Relaxed surfaces of Ca3La2Nb2Fe2As2SN6 (I4/mmm)

Miller indices refer to the conventional cell with roughly a = 4.0 Å, c = 36.7 Å. A slab's termination, or an adsorbate's site, needn't be the most stable one. Unless it was free, the lattice is the bulk crystal's, which may come from another functional.

A (001) slab (4 As, 6 Ca, 4 Fe, 4 La, 12 N, 4 Nb and 2 S atoms), relaxed in r2SCAN with the first 16 atoms held:
36
Lattice="5.7368 0 0 0 5.704 0 0 0 31.441" pbc="T T F"
As 0 0 13.086
As 2.868 2.852 13.086
Fe 1.434 1.426 14.465
Fe 4.303 1.426 14.465
Fe 1.434 4.278 14.465
Fe 4.303 4.278 14.465
As 2.868 0 15.845
As 0 2.852 15.845
Ca 0 0 17.363
Ca 2.868 2.852 17.363
N 1.434 1.426 18.888
N 4.303 1.426 18.888
N 1.434 4.278 18.888
N 4.303 4.278 18.888
Nb 2.868 0 19.184
Nb 0 2.852 19.184
N 0.165 0.02 7.821
N 2.704 2.872 7.821
La 0.058 2.75 8.122
La 2.811 5.602 8.122
Nb 2.857 2.794 9.702
Nb 0.012 5.646 9.702
N 4.09 1.203 9.92
N 4.516 4.055 9.92
N 1.192 1.667 10.018
N 1.677 4.519 10.018
Ca 2.883 0.009 11.617
Ca 5.722 2.861 11.617
La 0 0 20.758
La 2.868 2.852 20.758
N 2.869 0 21.112
N 0 2.852 21.112
Ca 2.868 0 23.479
Ca 0 2.852 23.479
S 0 0 23.676
S 2.868 2.852 23.676
